Relaxed crystal structures

Nd2MgCu2 (P4/mbm), relaxed in r2SCAN:
{"group": "P4/mbm", "cell": {"a": 7.857, "c": 3.769}, "sites": [["Nd", "4g", 0.1713, 0.6713, 0], ["Mg", "2b", 0, 0, 0.5], ["Cu", "4h", 0.3803, 0.8803, 0.5]]}

Na2NdPd2 (P4/mbm), relaxed in r2SCAN:
{"group": "P4/mbm", "cell": {"a": 7.202, "c": 4.684}, "sites": [["Na", "4g", 0.1542, 0.6542, 0], ["Nd", "2b", 0, 0, 0.5], ["Pd", "4h", 0.3703, 0.8703, 0.5]]}

Nd2Co2Al (P4/mbm), relaxed in r2SCAN:
{"group": "P4/mbm", "cell": {"a": 6.957, "c": 4.258}, "sites": [["Nd", "4g", 0.1833, 0.6833, 0], ["Al", "2b", 0, 0, 0.5], ["Co", "4h", 0.3878, 0.8878, 0.5]]}

Nd2MgAg2 (P4/mbm), relaxed in r2SCAN:
{"group": "P4/mbm", "cell": {"a": 8.178, "c": 3.924}, "sites": [["Nd", "4g", 0.1718, 0.6718, 0], ["Mg", "2b", 0, 0, 0.5], ["Ag", "4h", 0.374, 0.874, 0.5]]}

Ca2NdAg2 (P4/mbm), relaxed in r2SCAN:
{"group": "P4/mbm", "cell": {"a": 7.943, "c": 4.539}, "sites": [["Ca", "4g", 0.1671, 0.6671, 0], ["Nd", "2b", 0, 0, 0.5], ["Ag", "4h", 0.3745, 0.8745, 0.5]]}

Ba2NdAg2 (P4/mbm), relaxed in PBEsol:
{"group": "P4/mbm", "cell": {"a": 7.981, "c": 5.178}, "sites": [["Ba", "4g", 0.1701, 0.6701, 0], ["Nd", "2b", 0, 0, 0.5], ["Ag", "4h", 0.3736, 0.8736, 0.5]]}

Ca2NdCd2 (P4/mbm), relaxed in r2SCAN:
{"group": "P4/mbm", "cell": {"a": 8.474, "c": 4.34}, "sites": [["Ca", "4g", 0.1689, 0.6689, 0], ["Nd", "2b", 0, 0, 0.5], ["Cd", "4h", 0.3727, 0.8727, 0.5]]}

NdYb2Ag2 (P4/mbm), relaxed in r2SCAN:
{"group": "P4/mbm", "cell": {"a": 8.052, "c": 4.213}, "sites": [["Yb", "4g", 0.1668, 0.6668, 0], ["Nd", "2b", 0, 0, 0.5], ["Ag", "4h", 0.3744, 0.8744, 0.5]]}

Nd2MgPd2 (P4/mbm), relaxed in r2SCAN:
{"group": "P4/mbm", "cell": {"a": 7.77, "c": 3.962}, "sites": [["Nd", "4g", 0.1717, 0.6717, 0], ["Mg", "2b", 0, 0, 0.5], ["Pd", "4h", 0.3705, 0.8705, 0.5]]}
